Relaxed structures: amorphous SiO2/HfO2 with an oxide layer of 75% V and 25% Al

Each slab has the added oxide between SiO2 below and HfO2 above. Learned potentials melted, quenched and relaxed it. DFT then relaxed only its middle, for up to 12 steps.

A slab (Al2Hf24O114Si24V6), relaxed in r2SCAN:
170
Lattice="10.5 0 0 0 10.5 0 0 0 30" pbc="T T F"
O 0.204 5.249 5.436
O 2.096 7.242 5.57
O 9.776 2.42 5.691
O 7.091 1.838 5.837
O 10 7.893 5.792
O 7.37 8.236 5.775
O 4.869 7.239 5.906
O 8.949 10.359 5.9
Si 0.604 6.722 6.057
Si 8.625 1.405 6.323
Si 10.411 3.842 6.273
O 4.255 3.054 6.441
Si 3.409 7.758 6.414
Si 8.78 8.806 6.373
O 3.461 9.398 6.439
Si 6.324 7.329 6.627
Si 5.748 2.313 6.724
O 7.015 5.874 6.816
O 1.421 3.504 6.856
O 5.224 0.851 7.245
O 9.135 4.276 7.186
O 2.651 1.291 7.432
Si 2.862 2.906 7.363
Si 3.783 0.12 7.47
O 6.499 3.457 7.596
Si 7.624 4.631 7.64
O 0.657 6.54 7.674
O 3.221 7.095 7.893
O 8.755 1.414 7.966
O 8.639 8.682 8.022
O 6.136 8.044 8.091
Si 1.826 6.92 8.716
O 3.176 3.6 8.821
O 3.758 9.966 8.931
Si 7.291 8.768 8.981
O 7.843 4.937 9.204
O 7.026 10.352 9.229
O 0.551 1.403 9.541
Si 9.446 1.665 9.474
O 1.652 8.36 9.487
O 1.809 5.645 9.746
O 9.3 3.17 10.104
Si 2.865 9.284 10.107
O 6.802 2.545 10.167
Si 2.785 4.407 10.169
O 7.539 7.872 10.302
Si 7.019 0.938 10.418
Si 7.817 3.824 10.376
O 8.652 0.817 10.643
O 2.348 0.132 10.914
Si 1.52 1.561 10.855
O 2.238 3.066 10.962
O 3.921 5.323 11.011
O 3.697 8.141 11.001
O 5.778 0.578 11.395
Al 7.599 6.534 11.445
O 7.431 4.764 11.599
Si 4.23 6.768 11.743
O 5.833 7.005 12.138
O 0.608 1.639 12.189
O 9.113 6.623 12.38
O 10.322 4.186 12.802
Si 5.1 0.855 12.86
O 3.64 1.542 13.123
O 8.731 2.134 13.183
Si 10.262 2.609 13.152
Si 10.117 5.746 13.249
O 3.671 6.772 13.329
O 1.114 6.407 13.372
O 4.991 9.861 13.439
O 6.12 1.92 13.523
O 2.705 4.349 13.614
Hf 5.861 8.203 13.934
Si 2.474 5.887 14.077
Si 7.492 2.351 14.201
O 7.541 9.423 14.262
Hf 2.676 2.645 14.437
O 0.545 2.335 14.592
O 7.245 6.829 14.614
O 7.49 3.83 14.809
O 9.689 5.688 14.857
O 7.767 1.314 15.443
O 4.943 8.069 15.643
O 4.201 3.017 15.656
O 2.453 5.827 15.729
V 8.53 6.706 15.669
V 8.254 10.111 15.66
O 9.896 0.133 15.996
O 9.118 8.193 15.967
O 5.143 0.594 16.078
O 1.788 3.153 16.497
Al 7.711 4.09 16.483
Hf 10.48 1.921 16.739
V 4.975 2.092 16.874
Hf 4.945 9.345 17.04
O 7.23 9.692 16.976
O 7.921 5.783 17.1
O 6.449 3.073 17.235
V 2.287 4.707 17.191
O 9.042 3.219 17.262
O 3 9.878 17.387
O 3.656 4.636 18.128
O 3.986 1.861 18.163
O 1.003 4.933 18.267
O 0.811 1.268 18.362
O 0.727 8.621 18.433
O 5.821 8.381 18.587
O 8.731 0.914 18.688
O 6.215 0.903 18.752
V 2.287 9.268 18.831
O 3.106 7.83 18.939
Hf 7.575 2.557 18.955
O 6.632 4.744 19.027
O 8.51 7.848 18.968
Hf 7.562 9.74 19.139
V 7.633 6.228 19.251
O 8.953 5.575 19.959
O 3.725 9.966 20.045
Hf 10.338 1.111 20.097
O 9.245 2.974 20.051
Hf 4.84 4.501 20.148
Hf 4.794 1.203 20.228
Hf 0.23 4.458 20.183
Hf 10.303 8.151 20.159
Hf 4.752 8.103 20.277
O 3.823 2.893 20.504
O 4.093 6.234 20.538
O 1.183 9.784 20.536
O 9.137 9.817 20.474
O 6.393 2.736 20.608
O 6.65 6.72 20.58
O 1.146 2.782 20.687
O 0.874 6.39 20.651
O 6.299 9.764 20.717
O 5.247 1.088 22.297
O 10.498 1.089 22.296
O 5.247 4.589 22.298
O 10.497 4.588 22.293
O 5.247 8.087 22.295
O 10.496 8.094 22.295
O 2.526 1.093 22.49
O 7.776 1.086 22.495
O 2.525 4.591 22.492
O 7.773 4.585 22.492
O 2.525 8.094 22.487
O 7.775 8.089 22.494
Hf 1.411 2.842 22.778
Hf 6.66 2.835 22.782
Hf 1.411 6.343 22.776
Hf 6.661 6.337 22.78
Hf 1.408 9.843 22.776
Hf 6.66 9.838 22.781
Hf 3.994 1.089 23.882
Hf 9.248 1.087 23.884
Hf 3.997 4.59 23.883
Hf 9.248 4.587 23.879
Hf 3.994 8.091 23.879
Hf 9.247 8.09 23.881
O 0.043 6.342 24.249
O 5.285 9.838 24.249
O 0.042 2.841 24.252
O 2.849 2.842 24.307
O 5.291 2.838 24.255
O 8.101 2.838 24.309
O 2.851 6.343 24.302
O 5.293 6.342 24.255
O 8.103 6.337 24.304
O 0.039 9.843 24.251
O 2.844 9.842 24.306
O 8.096 9.839 24.314

A slab (Al2Hf24O114Si24V6), relaxed in r2SCAN:
170
Lattice="10.5 0 0 0 10.5 0 0 0 30" pbc="T T F"
O 7.592 0.254 5.44
O 5.003 0.852 5.431
O 8.409 8.034 5.445
O 2.281 0.068 5.717
O 10.147 10.115 5.666
O 7.334 5.437 5.817
O 4.732 4.597 5.88
O 6.743 2.852 5.986
Si 8.635 9.6 5.968
Si 6.46 1.243 6.101
Si 3.574 0.929 6.229
O 3.147 2.494 6.184
O 2.041 4.934 6.154
O 9.927 5.965 6.25
Si 8.407 6.592 6.276
Si 6.264 4.363 6.436
Si 3.355 4.049 6.569
Si 0.918 10.482 6.615
Si 0.693 5.272 7.021
O 0.814 1.424 7.337
O 8.428 9.501 7.577
O 3.861 0.274 7.705
O 6.341 0.931 7.693
O 0.218 3.897 7.686
O 7.872 6.981 7.768
O 0.94 9.397 7.819
O 5.873 8.886 7.884
O 6.105 4.55 8.067
O 3.555 4.084 8.194
O 1.153 6.205 8.249
Si 7.405 8.448 8.273
Si 5.293 10.36 8.345
Si 0.314 2.493 8.427
O 9.287 2.164 8.82
Si 4.897 4.13 9.108
Si 0.528 9.443 9.358
O 10.448 8.001 9.702
O 1.222 2.498 9.788
Si 0.673 6.573 9.771
O 7.622 8.653 9.837
O 9.839 10.398 9.831
O 5.077 10.242 9.918
O 5.502 2.865 9.963
Si 9.01 1.242 10.122
O 1.918 9.787 10.106
O 4.423 5.15 10.266
O 7.437 1.123 10.38
O 9.959 5.683 10.412
O 5.664 7.262 10.816
O 1.759 6.734 11.006
Si 6.332 2.075 11.121
Si 6.98 8.106 11.194
O 9.769 1.867 11.42
Si 0.852 2.206 11.356
Si 5.228 5.855 11.472
Si 5.102 10.176 11.533
O 6.572 5.019 11.735
Si 2.167 10.005 11.685
Si 9.301 6.112 11.846
O 8.111 7.208 11.888
O 1.772 1.037 12.002
O 5.258 1.21 11.969
O 6.384 9.332 12.076
O 3.689 9.642 12.082
O 7.186 2.724 12.326
O 1.094 3.474 12.318
Si 1.361 7.346 12.501
O 1.222 8.966 12.469
O 8.926 4.729 12.552
Si 7.425 4.218 12.84
O 4.587 5.989 12.903
O 10.362 6.808 12.868
O 2.257 6.932 13.723
V 1.321 3.593 14.067
Al 3.47 5.815 14.147
O 2.905 4.129 14.197
O 7.225 4.414 14.413
O 0.255 4.764 14.605
O 1.1 2.274 15.111
O 8.003 7.335 15.264
Hf 9.661 6.182 15.607
O 3.672 5.907 15.92
Al 7.433 3.909 16.039
O 7.487 2.148 16.137
O 7.747 9.896 16.245
O 1.042 6.633 16.328
O 1.933 0.251 16.663
O 8.956 4.645 16.705
V 7.715 8.199 16.765
O 6.069 4.557 16.947
O 3.344 8.353 16.922
O 1.893 4.135 17.05
V 2.359 5.76 16.965
V 8.15 0.907 17.069
O 9.823 1.209 17.142
Hf 1.158 2.146 17.177
O 9.3 7.348 17.237
O 6.22 7.716 17.323
V 2.086 9.3 17.474
O 0.702 8.831 18.437
O 7.483 0.984 18.628
O 2.55 1.848 18.641
O 4.934 2.775 18.627
O 7.516 3.449 18.609
V 5.817 4.211 18.592
O 2.823 6.414 18.562
O 8.181 8.967 18.667
Hf 4.564 7.863 18.779
O 5.434 9.776 18.77
O 0.276 2.961 18.923
Hf 9.33 4.389 18.919
O 2.994 9.709 18.961
O 5.286 5.914 19.062
O 0.241 5.801 19.243
O 8.147 6.066 19.16
Hf 4.363 0.891 19.284
Hf 9.584 7.622 19.315
Hf 7.083 9.718 20.222
Hf 1.627 2.329 20.398
Hf 7.333 2.375 20.44
Hf 1.893 6.138 20.408
O 5.835 7.99 20.408
O 6.183 4.209 20.517
Hf 1.629 9.501 20.528
O 0.597 0.626 20.55
O 5.824 0.988 20.643
Hf 6.784 6.233 20.561
O 8.828 3.926 20.833
O 2.517 4.24 20.753
O 3.192 7.731 20.756
O 0.559 7.81 20.782
O 3.156 0.821 20.913
O 8.384 0.704 20.965
O 8.33 7.826 20.957
O 2.016 2.496 22.541
O 2.013 6 22.545
O 2.012 9.491 22.541
O 7.265 2.499 22.552
O 7.26 6.002 22.558
O 7.259 9.495 22.553
O 4.545 2.495 22.742
O 9.792 2.497 22.746
O 4.543 5.996 22.739
O 9.789 5.997 22.745
O 4.541 9.493 22.747
O 9.788 9.493 22.75
Hf 3.431 0.744 23.024
Hf 8.68 0.745 23.035
Hf 3.429 4.245 23.023
Hf 8.677 4.246 23.038
Hf 3.426 7.743 23.026
Hf 8.673 7.745 23.04
Hf 0.769 2.493 24.129
Hf 6.014 2.494 24.135
Hf 0.764 5.994 24.131
Hf 6.009 5.994 24.139
Hf 0.768 9.491 24.131
Hf 6.013 9.493 24.139
O 2.062 0.742 24.494
O 7.309 0.747 24.506
O 2.063 4.241 24.498
O 7.309 4.242 24.513
O 2.063 7.747 24.505
O 7.309 7.749 24.518
O 4.867 0.746 24.558
O 10.123 0.745 24.558
O 4.866 4.247 24.555
O 10.122 4.247 24.56
O 4.866 7.741 24.558
O 10.12 7.742 24.562

A slab (Al2Hf24O114Si24V6), relaxed in r2SCAN:
170
Lattice="10.5 0 0 0 10.5 0 0 0 30" pbc="T T F"
O 1.678 7.81 5.307
O 2.26 10.498 5.54
O 1.025 2.388 5.749
O 1.518 5.007 5.804
O 9.948 6.637 5.772
O 4.038 8.484 5.959
O 7.526 5.428 6.078
Si 1.042 6.544 6.088
Si 2.509 8.99 6.065
Si 2.102 1.363 6.415
O 3.497 2.172 6.405
O 5.216 6.1 6.439
O 5.747 3.474 6.479
Si 0.705 3.779 6.524
O 9.637 4.157 6.498
O 5.687 0.768 6.565
Si 9.001 5.64 6.626
Si 6.244 4.941 6.925
Si 4.978 2.168 7.019
Si 4.938 7.596 6.967
O 6.199 8.6 7.239
O 2.074 9.091 7.617
O 1.365 6.654 7.687
Si 6.011 10.142 7.706
O 1.629 1.094 7.963
O 0.963 3.523 8.126
O 8.922 6.267 8.118
O 4.189 7.248 8.335
O 7.383 0.137 8.374
O 9.574 1.588 8.423
O 6.573 4.87 8.532
Si 1.471 7.997 8.613
O 4.911 2.234 8.662
O 4.709 10.22 8.732
Si 0.591 2.062 8.767
O 10.448 8.305 9.04
Si 8.236 1.189 9.242
O 7.49 2.583 9.427
Si 9.477 7.057 9.415
Si 4.618 1.015 9.695
Si 6.978 4.027 9.858
Si 3.892 7.351 9.933
O 2.333 7.795 9.954
O 10.317 5.975 10.327
O 0.615 2.136 10.381
O 8.31 7.692 10.363
O 8.616 0.468 10.619
O 3.28 1.248 10.576
O 4.147 5.924 10.602
O 5.809 0.826 10.779
O 5.724 3.853 10.831
O 8.134 4.703 10.755
O 4.719 8.389 10.862
O 3.246 3.737 11.526
Si 9.475 5.217 11.494
Si 4.551 4.694 11.552
Si 3.206 2.187 11.922
Si 0.342 2.399 11.952
Si 8.221 7.776 11.996
O 10.27 3.934 12.144
Si 8.621 0.341 12.211
Si 5.722 0.773 12.393
Si 5.182 8.322 12.427
O 9.037 6.437 12.528
O 6.68 7.667 12.451
O 8.779 9.242 12.535
O 9.839 1.326 12.696
O 1.769 2.053 12.662
O 4.521 1.793 12.821
O 7.265 0.983 12.889
O 4.987 5.008 13.048
O 5.28 9.843 12.96
O 4.193 7.563 13.421
Al 4.637 6.135 14.285
O 6.068 6.716 15.27
O 1.489 1.804 15.443
O 4.205 2.421 15.359
O 9.018 2.985 15.459
O 3.775 5.388 15.633
O 3.199 10.204 15.744
V 10.305 1.834 15.927
O 9.577 0.331 16.125
O 6.317 4.009 16.131
O 7.918 8.504 16.126
V 3.131 1.647 16.229
V 6.415 7.703 16.562
V 7.682 3.186 16.655
Hf 4.49 4.329 17.006
O 5.939 9.615 16.951
O 4.415 7.812 17.108
V 4.031 9.589 17.072
O 7.176 1.627 17.216
Hf 7.957 10.129 17.259
O 0.027 2.374 17.469
O 4.142 0.845 17.595
O 3.05 2.959 17.552
O 0.131 7.953 17.778
O 6.876 6.773 17.889
O 8.099 3.84 18.131
O 2.929 9.226 18.442
O 4.433 5.534 18.677
O 5.481 3.235 18.898
O 8.19 9.001 18.887
O 8.911 0.847 19.006
V 0.14 7.369 19.233
Hf 3.759 7.436 19.153
O 1.981 1.023 19.285
O 1.781 6.59 19.318
Hf 3.899 1.932 19.4
O 9.043 6.564 19.435
O 5.646 0.76 19.536
Hf 0.196 2.048 19.456
Hf 7.275 2.21 19.536
O 1.202 3.697 19.626
Al 7.313 7.527 19.594
O 5.582 8.131 19.553
O 9.211 3.085 20.292
O 0.253 8.813 20.318
Hf 5.282 4.725 20.493
Hf 8.855 10.007 20.648
O 3.636 3.558 20.712
Hf 8.759 4.938 20.737
Hf 2.014 5.024 20.72
Hf 2.017 10.047 20.655
O 3.551 8.763 20.844
Hf 5.475 9.717 20.81
O 6.969 3.675 20.899
O 7.017 6.142 20.872
O 0.172 0.761 21.14
O 3.777 6.147 21.093
O 7.325 8.767 21.134
O 3.68 0.784 21.161
O 7.418 0.901 21.184
O 0.154 5.812 21.229
O 1.932 4.918 22.816
O 5.434 4.919 22.817
O 8.934 4.92 22.819
O 1.934 10.169 22.805
O 5.431 10.171 22.805
O 8.934 10.174 22.803
O 1.933 2.195 23
O 5.433 2.195 23.003
O 8.933 2.199 23.001
O 1.934 7.442 23.011
O 5.434 7.443 23.009
O 8.934 7.445 22.999
Hf 0.182 1.08 23.287
Hf 3.682 1.079 23.285
Hf 7.183 1.082 23.286
Hf 0.182 6.328 23.3
Hf 3.683 6.329 23.301
Hf 7.184 6.328 23.301
Hf 1.933 3.661 24.395
Hf 5.433 3.661 24.397
Hf 8.934 3.661 24.399
Hf 1.934 8.917 24.392
Hf 5.434 8.918 24.392
Hf 8.934 8.916 24.386
O 0.183 2.511 24.818
O 3.681 2.512 24.816
O 7.183 2.512 24.82
O 0.184 4.954 24.772
O 3.682 4.954 24.77
O 7.182 4.954 24.773
O 0.179 7.767 24.821
O 3.684 7.767 24.824
O 7.187 7.768 24.821
O 0.182 10.207 24.758
O 3.681 10.208 24.759
O 7.18 10.207 24.755

A slab (Al2Hf24O114Si24V6), relaxed in r2SCAN:
170
Lattice="10.5 0 0 0 10.5 0 0 0 30" pbc="T T F"
O 0.426 2.668 5.334
O 5.72 2.302 5.399
O 3.056 2.138 5.456
O 8.345 2.953 5.487
O 6.562 4.777 5.965
Si 6.883 3.196 6.094
Si 4.426 1.811 6.247
Si 9.728 3.36 6.195
Si 1.737 2.535 6.29
O 10.031 4.957 6.32
O 4.343 6.039 6.289
O 3.531 8.483 6.367
O 1.696 6.511 6.468
O 4.562 0.267 6.624
Si 3.181 6.99 6.869
Si 5.746 5.693 7.014
O 1.871 3.975 7.058
Si 0.891 5.282 7.16
O 1.403 1.349 7.366
O 6.633 6.939 7.502
Si 4.098 9.515 7.49
O 4.299 2.592 7.67
O 6.863 2.815 7.689
O 9.836 2.84 7.749
O 9.449 0.381 8.224
Si 0.095 1.511 8.322
O 5.412 4.876 8.375
O 5.341 8.984 8.379
Si 5.512 3.273 8.489
O 3.284 7.019 8.504
O 7.892 8.933 8.551
O 2.936 9.624 8.642
O 0.522 5.616 8.698
Si 6.588 8.017 8.706
Si 1.884 6.491 9.405
Si 8.574 10.147 9.351
O 0.964 7.733 9.85
O 0.372 1.809 9.929
O 5.55 2.609 9.934
O 7.488 0.675 9.966
O 6.356 7.285 10.099
Si 3.168 9.612 10.269
O 9.571 9.55 10.484
O 2.597 5.764 10.648
Si 6.726 1.87 10.755
O 3.868 8.215 10.8
O 4.11 0.275 10.877
Si 0.443 8.836 10.892
O 1.719 9.815 10.982
O 7.726 3.059 11.107
O 1.885 3.472 11.294
Si 5.381 7.841 11.264
Si 0.618 2.507 11.393
O 6.034 9.228 11.77
O 9.986 3.571 11.947
Si 2.381 4.849 11.978
Si 5.138 0.037 12.146
O 6.117 1.315 12.136
O 0.124 8.085 12.328
Si 8.441 3.691 12.379
O 5.504 6.678 12.381
O 0.863 1.398 12.563
O 7.756 5.117 12.719
O 1.295 5.72 12.909
O 3.586 4.44 12.954
Si 6.836 6.341 13.246
O 7.853 7.604 13.165
O 9.039 10.049 13.324
Si 1.146 7.266 13.382
O 2.531 8.004 13.482
O 4.439 10.303 13.535
O 8.231 2.853 13.767
V 9.101 8.579 13.89
Si 1.31 1.351 14.141
Al 3.273 9.329 14.326
O 2.017 2.749 14.531
Al 3.264 3.962 14.598
O 2.026 0.011 14.663
O 0.141 7.546 14.67
O 6.261 6.197 14.765
O 10.363 1.289 14.985
V 8.968 2.275 15.227
O 3.568 5.61 15.295
O 4.234 8.291 15.507
O 8.652 8.73 15.567
V 4.802 6.69 15.684
O 7.868 1.519 16.079
O 4.149 3.193 16.082
O 9.798 3.686 16.116
Hf 10.007 7.903 16.767
O 1.518 6.951 16.933
O 1.927 4.205 17.099
O 5.235 6.424 17.293
V 0.289 3.142 17.418
O 9.325 6.291 17.429
V 3.293 3.284 17.511
O 1.838 1.942 17.618
O 9.878 1.776 17.8
O 1.734 9.039 18.44
O 9.613 9.05 18.427
V 1.98 7.357 18.461
O 3.963 1.939 18.801
O 4.052 4.37 18.764
O 10.466 4.073 18.861
O 7.219 1.874 19
Hf 8.864 0.544 19.124
Hf 2.244 0.558 19.112
O 7.278 7.067 19.061
O 4.011 9.945 19.113
O 7.109 9.872 19.076
O 7.281 4.634 19.161
Hf 5.586 5.922 19.268
Hf 8.954 5.908 19.348
O 3.521 7.058 19.294
Hf 5.608 0.728 19.474
O 0.701 6.917 19.54
O 0.352 0.337 19.699
Hf 0.132 8.838 20.375
Hf 7.32 8.463 20.539
O 2.113 1.993 20.581
O 9.13 2.094 20.581
Hf 7.363 3.212 20.558
Hf 3.791 3.337 20.595
Hf 3.957 8.609 20.628
Hf 0.386 3.17 20.712
O 9.087 7.411 20.743
O 5.546 7.353 20.765
O 5.522 2.119 20.904
O 9.125 4.591 21.049
O 5.425 4.662 21.007
O 2.095 9.504 21.005
O 8.913 9.902 20.994
O 2.048 4.461 21.066
O 5.559 9.891 21.095
O 0.29 3.43 22.712
O 3.792 3.43 22.709
O 7.3 3.428 22.712
O 0.289 8.681 22.701
O 3.791 8.682 22.702
O 7.295 8.677 22.704
O 0.289 0.708 22.896
O 3.794 0.708 22.898
O 7.293 0.705 22.893
O 0.288 5.955 22.904
O 3.789 5.954 22.905
O 7.292 5.954 22.904
Hf 2.037 4.84 23.195
Hf 5.54 4.842 23.196
Hf 9.04 4.837 23.199
Hf 2.039 10.094 23.182
Hf 5.542 10.091 23.186
Hf 9.041 10.088 23.182
Hf 0.289 2.173 24.291
Hf 3.792 2.177 24.291
Hf 7.293 2.17 24.291
Hf 0.288 7.429 24.288
Hf 3.788 7.43 24.288
Hf 7.291 7.427 24.291
O 2.04 1.026 24.711
O 5.545 1.026 24.714
O 9.039 1.021 24.712
O 2.042 3.467 24.666
O 5.54 3.468 24.666
O 9.041 3.465 24.674
O 2.037 6.28 24.719
O 5.54 6.282 24.718
O 9.038 6.278 24.721
O 2.037 8.721 24.654
O 5.536 8.722 24.66
O 9.04 8.72 24.66

A slab (Al2Hf24O114Si24V6), relaxed in r2SCAN:
170
Lattice="10.5 0 0 0 10.5 0 0 0 30" pbc="T T F"
O 8.34 2.939 5.35
O 9.342 5.638 5.589
O 2.795 9.296 5.78
O 4.373 0.968 5.938
O 0.444 3.66 5.948
O 0.24 7.899 5.913
Si 9.357 4.074 6.036
O 2.63 5.498 6.054
O 7.881 7.636 6.31
O 5.598 9.187 6.36
O 5.832 3.13 6.478
Si 9.432 7.019 6.457
Si 4.148 9.952 6.485
O 2.979 3.093 6.555
O 5.072 6.774 6.647
Si 1.805 4.212 6.68
Si 1.552 8.604 6.653
Si 4.413 2.364 6.786
Si 7.42 2.819 6.758
Si 6.339 7.835 6.924
Si 3.541 6.37 7.102
O 8.438 3.956 7.434
O 2.469 7.542 7.517
O 0.802 9.751 7.516
O 7.462 1.465 7.691
O 9.897 6.681 7.997
O 1.189 4.68 8.136
O 3.784 10.035 8.078
O 4.423 2.023 8.374
O 3.766 5.393 8.377
O 6.7 7.83 8.502
O 9.77 1.144 8.742
Si 0.62 0.262 8.756
O 1.883 1.278 8.756
Si 3.447 0.871 8.939
Si 0.252 5.694 8.997
Si 8.202 1.289 9.146
O 7.36 5.546 9.484
O 7.784 2.747 9.756
Si 6.573 6.914 9.824
O 9.824 4.728 9.894
Si 4.316 5.108 9.905
O 1.088 6.669 9.95
O 5.514 3.997 10.198
O 5.043 6.537 10.21
O 0.555 9.994 10.19
Si 7.144 4.118 10.266
O 7.869 0.323 10.384
O 3.912 0.705 10.535
O 3.15 4.679 10.909
O 7.144 7.63 11.184
O 3.119 10.14 11.164
Si 9.513 4.855 11.479
Al 0.612 7.099 11.512
O 7.969 4.36 11.688
Si 0.464 10.041 11.816
Si 8.459 0.731 11.88
O 9.651 6.356 12.012
O 4.836 8.385 12.036
O 9.394 2.013 12.092
O 0.425 4.122 12.092
Al 2.158 4.684 12.286
O 1.017 8.586 12.272
O 9.39 9.96 12.263
Si 6.273 7.849 12.525
Si 3.894 9.588 12.524
O 1.167 0.758 12.601
O 1.883 6.405 12.649
O 7.221 0.972 12.881
O 4.783 0.206 13.259
Hf 0.439 2.449 13.34
O 6.081 6.521 13.466
O 2.335 3.524 13.612
O 6.834 8.98 13.565
O 2.94 8.961 13.658
Si 6.307 0.003 13.754
Si 2.033 7.617 13.768
O 9.578 3.697 14.49
O 0.626 7.769 14.68
O 2.954 6.758 14.841
O 4.51 2.491 15.113
O 1.253 1.951 15.191
V 6.125 6.256 15.214
O 6.394 0.463 15.318
V 2.741 2.888 15.381
O 5.115 4.996 15.634
O 7.797 5.832 15.601
V 8.652 4.246 15.754
O 7.314 3.12 15.877
V 5.931 2.027 15.974
O 5.281 7.388 16.153
V 0.737 8.217 16.344
O 1.59 9.733 16.277
O 2.65 4.286 16.352
Hf 3.535 6.15 16.534
O 2.931 1.529 16.923
O 1.677 7.074 17.129
Si 1.643 0.578 17.197
O 9.611 4.409 17.187
O 9.818 8.437 17.241
O 0.165 1.068 17.601
O 5.58 1.878 17.623
O 2.366 10.458 18.631
O 3.635 6.845 18.743
O 6.29 7.23 18.684
Hf 4.064 1.298 18.841
O 8.159 2.987 18.941
O 8.076 10.106 18.925
O 3.3 3.062 19.049
Hf 9.374 1.294 19.115
O 5.096 9.791 19.086
Hf 9.616 4.568 19.176
O 8.858 6.501 19.195
V 4.952 8.037 19.327
Hf 9.48 8.487 19.274
O 0.994 5.108 19.676
O 0.114 2.755 19.858
O 0.808 7.988 19.982
O 10.414 10.3 20.055
O 5.674 1.469 20.294
O 5.997 4.847 20.261
Hf 2.27 6.564 20.288
Hf 1.997 3.278 20.436
Hf 7.163 6.454 20.437
Hf 6.881 3.114 20.497
Hf 1.791 9.89 20.494
Hf 6.781 10.164 20.471
O 2.822 1.235 20.863
O 5.787 8.139 20.884
O 3.156 8.38 20.906
O 8.292 8.387 20.928
O 8.193 1.272 20.954
O 8.452 4.716 20.953
O 3.108 4.879 21.045
O 1.89 3.064 22.594
O 7.142 3.064 22.584
O 1.892 6.563 22.595
O 7.143 6.563 22.584
O 1.89 10.066 22.595
O 7.141 10.065 22.585
O 4.416 3.059 22.79
O 9.669 3.061 22.785
O 4.417 6.559 22.788
O 9.67 6.561 22.783
O 4.416 10.059 22.79
O 9.668 10.059 22.786
Hf 3.303 1.31 23.081
Hf 8.556 1.31 23.069
Hf 3.303 4.809 23.081
Hf 8.555 4.81 23.069
Hf 3.305 8.309 23.08
Hf 8.556 8.309 23.069
Hf 0.638 3.059 24.177
Hf 5.892 3.058 24.171
Hf 0.638 6.559 24.177
Hf 5.892 6.558 24.17
Hf 0.638 10.058 24.177
Hf 5.892 10.058 24.171
O 7.186 1.312 24.541
O 7.185 4.811 24.54
O 7.184 8.311 24.539
O 1.933 1.313 24.554
O 4.746 1.309 24.602
O 9.992 1.31 24.597
O 1.933 4.81 24.553
O 4.745 4.809 24.602
O 9.991 4.811 24.599
O 1.933 8.312 24.551
O 4.745 8.308 24.602
O 9.991 8.308 24.599
